Relaxed point defects in GaInAs2 (Pmn21)

Each is one defect in a periodic cell, named by the atoms that it adds and removes. Nearby atoms may have rearranged, and its site needn't be the most stable one. Unless it was free, the lattice is the bulk crystal's, which may come from another functional.

In in place of one As atom (As23Ga12In13, charge -2), relaxed in r2SCAN+rVV10:
48
Lattice="0 8.3064 -5.8618 0 8.3064 5.8618 12.4066 0 0" pbc="T T T"
As -0.001 7.376 -4.286
As 4.143 7.384 -4.295
As 8.263 7.384 -4.296
In 2.074 11.394 -2.975
In 10.347 11.393 -2.966
Ga 2.076 7.331 -2.916
Ga 6.204 7.337 -2.934
Ga 10.329 7.332 -2.917
In 6.209 11.388 -2.882
As 2.064 5.237 -1.659
As 10.328 5.236 -1.664
As 6.2 5.3 -1.595
As 2.111 13.586 -1.531
As 6.204 13.631 -1.545
As 10.293 13.588 -1.526
As 6.205 9.224 -1.37
As 2.096 9.281 -1.431
As 10.312 9.276 -1.426
Ga 0.002 9.248 -0.07
Ga 0 0.956 0.031
In 4.102 5.303 -0.035
In 8.297 5.299 -0.032
In 12.397 5.292 -0.039
Ga 4.127 9.239 -0.007
Ga 8.278 9.239 -0.007
In 0.002 13.583 0.011
Ga 4.149 1.015 0.057
Ga 8.263 1.012 0.052
In 4.142 13.537 0.052
In 8.263 13.534 0.057
As 0.005 3.01 1.305
As 12.402 11.309 1.279
As 4.18 3.075 1.354
As 8.243 3.069 1.356
As 4.16 11.265 1.359
As 8.237 11.262 1.362
In 0.004 7.392 1.619
As 4.145 7.371 1.591
As 8.258 7.373 1.589
Ga 6.203 7.338 2.904
In 2.046 11.28 2.889
In 10.351 11.277 2.888
Ga 2.103 7.339 2.994
Ga 10.304 7.332 2.984
In 6.196 11.317 2.976
As 6.205 9.207 4.531
As 2.114 9.235 4.562
As 10.299 9.231 4.554

In in place of one As atom (As23Ga12In13, charge -1, atomic moments summing to 0.6 μB), loosely relaxed in r2SCAN+rVV10:
48
Lattice="0 8.3064 -5.8618 0 8.3064 5.8618 12.4066 0 0" pbc="T T T"
As 4.131 7.378 -4.285
As 8.272 7.376 -4.286
As 12.404 7.365 -4.279
Ga 2.067 7.314 -2.906
Ga 6.203 7.323 -2.93
Ga 10.336 7.312 -2.907
In 2.066 11.372 -2.95
In 6.208 11.384 -2.901
In 10.355 11.368 -2.942
As 2.058 5.241 -1.622
As 10.34 5.236 -1.63
As 6.198 5.284 -1.59
As 2.097 13.618 -1.587
As 10.315 13.617 -1.588
As 6.201 13.619 -1.545
As 2.089 9.246 -1.384
As 6.205 9.229 -1.389
As 10.321 9.237 -1.378
Ga 0 0.915 0.007
In 12.398 5.21 0.008
In 4.111 5.278 -0.023
In 8.29 5.273 -0.026
Ga 4.153 9.251 -0.003
Ga 8.253 9.251 -0.003
Ga 0.004 9.392 -0.042
In 0.002 13.619 -0.029
In 4.127 13.554 0.033
In 8.28 13.554 0.027
Ga 4.148 0.998 0.053
Ga 8.261 0.997 0.054
As 0.005 2.942 1.325
As 4.151 11.282 1.343
As 8.251 11.284 1.34
As 12.404 11.381 1.325
As 4.159 3.049 1.364
As 8.26 3.045 1.368
As 4.197 7.371 1.567
As 8.204 7.369 1.563
In 12.405 7.372 1.615
Ga 6.203 7.338 2.948
Ga 2.18 7.382 2.934
Ga 10.219 7.382 2.926
In 2.072 11.301 2.909
In 6.2 11.326 2.948
In 10.327 11.296 2.906
As 2.112 9.233 4.543
As 6.205 9.226 4.53
As 10.298 9.229 4.54

As in place of one Ga atom (As49Ga23In24, charge +2), relaxed in r2SCAN+rVV10:
96
Lattice="0 8.3064 -11.7237 0 -8.3064 -11.7237 -12.4066 8.3064 0" pbc="T T T"
As -4.153 3.02 -22.106
As -0.002 -0.974 -21.878
In -6.215 3.035 -20.502
In -2.136 3.012 -20.488
Ga -10.283 7.354 -20.501
As -10.354 5.291 -19.201
As -6.201 5.293 -19.163
As -2.072 0.914 -18.932
As -10.338 9.22 -18.933
In -0.001 -3.023 -17.6
Ga -4.152 0.96 -17.576
Ga -0.001 0.961 -17.57
In -8.281 5.271 -17.598
In -4.125 5.257 -17.59
Ga -8.258 9.267 -17.576
As -8.281 3.004 -16.248
As -4.143 3.004 -16.249
As -0.002 3.001 -16.241
As -4.142 -0.931 -16.02
As -0.001 -0.928 -16.015
As -8.267 7.377 -16.021
As -4.122 7.384 -16.012
Ga -6.21 -0.976 -14.655
Ga -2.074 -0.958 -14.66
In -6.208 3.041 -14.667
In -2.077 3.01 -14.673
In -10.364 3.102 -14.697
Ga -10.334 7.349 -14.66
Ga -6.199 7.33 -14.655
Ga -2.039 7.271 -14.675
In -10.334 11.317 -14.672
As -6.206 -3.016 -13.323
As -2.09 -2.998 -13.315
As -10.319 5.308 -13.315
As -6.204 5.29 -13.323
As -2.088 5.263 -13.316
As -10.322 13.57 -13.316
As -10.322 0.923 -13.12
As -6.222 0.923 -13.105
As -2.08 0.917 -13.086
As -10.33 9.224 -13.086
As -6.189 9.229 -13.105
In -0.002 -3.007 -11.791
In -0.002 5.192 -11.79
As -0.002 -7.342 -11.714
In -4.155 -3.03 -11.727
Ga -8.242 0.963 -11.668
Ga -4.151 0.963 -11.717
Ga -0.002 0.953 -11.735
In -4.155 5.246 -11.728
In -8.255 5.276 -11.727
Ga -8.26 9.269 -11.717
Ga -4.17 9.269 -11.668
In -8.255 13.553 -11.728
As -0.003 -5.289 -10.361
As -8.259 3.02 -10.383
As -4.148 3.003 -10.381
As -0.002 2.988 -10.373
As -8.264 11.309 -10.381
As -8.249 -0.947 -10.157
As -4.14 -0.927 -10.158
As -0.001 -0.941 -10.159
As -8.268 7.379 -10.158
As -4.159 7.36 -10.158
Ga -6.189 -0.972 -8.773
Ga -2.072 -0.971 -8.8
In -10.276 3.012 -8.766
In -6.198 3.035 -8.778
In -2.08 3.024 -8.807
Ga -10.336 7.335 -8.8
Ga -6.218 7.334 -8.773
Ga -2.125 7.354 -8.777
In -10.332 11.331 -8.807
As -2.059 -3.017 -7.469
As -10.349 5.289 -7.469
As -2.055 5.29 -7.476
As -6.208 5.293 -7.439
As -6.197 0.919 -7.219
As -2.069 0.914 -7.235
As -10.341 9.221 -7.235
As -6.212 9.225 -7.219
In -0.001 -3.069 -5.879
Ga -4.127 0.961 -5.859
Ga -0.002 0.957 -5.88
In -8.284 5.257 -5.867
In -4.128 5.271 -5.875
Ga -8.283 9.268 -5.859
As -0.002 3.009 -4.557
As -8.269 3.004 -4.525
As -4.13 3.004 -4.524
As -0.001 -0.941 -4.326
As -8.287 7.384 -4.289
In -2.047 3.1 -2.973
Ga -10.37 7.272 -2.951
In -6.203 3.041 -2.944
As -2.088 0.922 -1.396

As in place of one In atom (As49Ga24In23, charge +2), relaxed in r2SCAN+rVV10:
96
Lattice="0 8.3064 -11.7237 0 -8.3064 -11.7237 -12.4066 8.3064 0" pbc="T T T"
As -4.15 2.997 -22.109
As 0 -0.867 -21.89
In -6.208 3.034 -20.503
In -2.104 3.082 -20.527
Ga -10.333 7.351 -20.531
As -10.342 5.308 -19.2
As -6.206 5.301 -19.183
As -2.056 0.943 -18.981
As -10.351 9.25 -18.981
In 0.001 -3.03 -17.623
Ga -4.115 0.975 -17.577
Ga 0 0.992 -17.603
In -8.28 5.274 -17.609
In -4.15 5.275 -17.595
Ga -8.293 9.282 -17.577
As -4.144 3.023 -16.251
As -8.301 3.028 -16.248
As -0.001 3.019 -16.247
As 0 -0.914 -16.052
As -4.101 -0.941 -16.009
As -8.306 7.365 -16.008
As -4.143 7.379 -16.021
Ga -6.188 -0.958 -14.66
In -10.376 3.008 -14.671
In -6.217 3.033 -14.678
In -2.076 3.074 -14.679
Ga -6.218 7.348 -14.66
Ga -2.073 7.328 -14.664
In -10.332 11.381 -14.678
Ga -2.02 -0.923 -14.647
Ga -10.387 7.383 -14.647
As -6.142 -3.013 -13.341
As -6.264 5.294 -13.341
As -2.092 5.305 -13.303
As -10.314 13.612 -13.303
As -1.987 -3.003 -13.237
As -10.419 5.304 -13.238
As -10.321 0.918 -13.105
As -6.204 0.93 -13.102
As -2.083 0.961 -13.104
As -6.205 9.237 -13.102
As -10.325 9.268 -13.105
Ga -0.001 -7.325 -11.805
As 0 -3.04 -11.76
Ga -0.001 1.006 -11.805
In 0 5.287 -11.75
In -4.147 -3.037 -11.664
Ga -8.26 0.961 -11.728
Ga -4.148 0.988 -11.729
In -8.259 5.269 -11.664
In -4.184 5.272 -11.74
Ga -8.26 9.295 -11.729
Ga -4.148 9.267 -11.729
In -8.222 13.579 -11.74
As 0 -5.201 -10.459
As -8.257 2.997 -10.385
As -4.152 3.02 -10.389
As -0.001 3.002 -10.382
As -8.257 11.327 -10.388
As 0 -0.978 -10.252
As -8.262 -0.922 -10.167
As -4.154 -0.898 -10.163
As -8.253 7.408 -10.164
As -4.145 7.385 -10.167
Ga -6.213 -0.955 -8.776
Ga -2.097 -0.999 -8.814
In -6.199 3.034 -8.779
In -10.303 3.082 -8.804
In -2.08 3.052 -8.816
Ga -10.309 7.307 -8.814
Ga -6.194 7.351 -8.776
Ga -2.074 7.351 -8.808
In -10.329 11.358 -8.816
As -6.2 5.301 -7.459
As -2.063 5.308 -7.477
As -2.065 -3.002 -7.445
As -10.341 5.304 -7.445
As -2.049 0.92 -7.268
As -10.359 9.227 -7.268
As -6.206 0.925 -7.202
As -6.202 9.232 -7.203
In 0 -3.033 -5.859
Ga -4.115 0.961 -5.861
Ga 0 0.956 -5.876
In -8.257 5.275 -5.871
In -4.126 5.273 -5.885
Ga -8.293 9.268 -5.862
As 0 3.018 -4.557
As -8.264 3.023 -4.526
As -4.106 3.028 -4.524
As 0 -0.919 -4.297
As -8.264 7.379 -4.298
In -6.191 3.033 -2.954
In -2.031 3.007 -2.947
Ga -10.333 7.329 -2.941
As -2.087 0.916 -1.382

Ga in place of one As atom (As47Ga25In24, charge -2), relaxed in r2SCAN+rVV10:
96
Lattice="0 8.3064 -11.7237 0 -8.3064 -11.7237 -12.4066 8.3064 0" pbc="T T T"
As -4.124 3.015 -22.095
As -0.001 -0.926 -21.874
In -6.204 3.037 -20.523
In -2.037 3.065 -20.513
Ga -10.356 7.337 -20.491
As -10.344 5.275 -19.177
As -6.213 5.297 -19.178
As -2.066 0.934 -18.943
As -10.342 9.241 -18.943
In -0.001 -3.044 -17.58
Ga -4.139 0.969 -17.576
Ga -0.001 0.967 -17.564
In -8.275 5.257 -17.588
In -4.146 5.256 -17.576
Ga -8.27 9.275 -17.576
As -8.252 3.015 -16.221
As -4.161 3.009 -16.231
As -0.001 3.021 -16.238
As -4.141 -0.931 -16.021
As -0.001 -0.93 -16.007
As -8.266 7.376 -16.021
As -4.145 7.38 -16.011
In -2.083 3.033 -14.663
In -10.335 3.051 -14.657
In -10.326 11.34 -14.664
Ga -6.205 -0.97 -14.635
Ga -2.081 -0.972 -14.633
In -6.203 3.042 -14.621
Ga -10.327 7.334 -14.633
Ga -6.203 7.337 -14.635
Ga -2.069 7.338 -14.645
As -6.204 -3.007 -13.284
As -2.047 -3.027 -13.315
As -10.363 5.281 -13.314
As -6.206 5.3 -13.283
As -2.06 5.292 -13.312
As -10.35 13.599 -13.312
As -10.349 0.929 -13.088
As -6.212 0.919 -13.067
As -2.076 0.94 -13.1
As -10.333 9.247 -13.101
As -6.197 9.226 -13.067
Ga -0.001 -7.334 -11.691
In -4.107 -3.023 -11.721
Ga -4.13 0.945 -11.71
Ga 0 0.859 -11.696
Ga -8.287 0.968 -11.708
In -8.304 5.285 -11.719
In -4.123 5.258 -11.716
In -0.001 5.258 -11.694
Ga -8.279 9.252 -11.711
Ga -4.122 9.275 -11.708
In -8.286 13.563 -11.717
In -0.003 -2.908 -11.643
As -0.002 -5.275 -10.417
As -8.285 3.015 -10.372
As -4.126 3 -10.372
As -0.002 2.985 -10.423
As -8.283 11.306 -10.371
As -8.306 -0.929 -10.151
As -4.16 -0.929 -10.127
Ga 0 -0.89 -10.097
As -8.249 7.378 -10.126
As -4.102 7.378 -10.149
Ga -6.228 -0.969 -8.804
Ga -2.016 -0.961 -8.833
In -6.205 3.037 -8.799
In -2.036 2.996 -8.794
In -10.372 3.064 -8.791
Ga -10.393 7.347 -8.831
Ga -6.18 7.339 -8.804
Ga -2.052 7.337 -8.767
In -10.374 11.303 -8.794
As -6.195 5.298 -7.455
As -2.064 5.275 -7.454
As -2.102 -2.997 -7.43
As -10.306 5.309 -7.431
As -6.21 0.918 -7.228
As -2.101 0.903 -7.196
As -10.307 9.21 -7.195
As -6.198 9.225 -7.227
In 0 -3.042 -5.894
Ga -0.001 0.964 -5.868
In -8.261 5.255 -5.854
In -4.132 5.258 -5.865
Ga -4.146 0.98 -5.84
Ga -8.263 9.287 -5.837
As -8.248 3.009 -4.509
As -4.158 3.014 -4.5
As -0.001 3.001 -4.515
As -0.001 -0.931 -4.296
As -8.262 7.379 -4.288
In -6.205 3.041 -2.899
In -2.075 3.049 -2.934
Ga -10.339 7.339 -2.922
As -2.059 0.929 -1.364
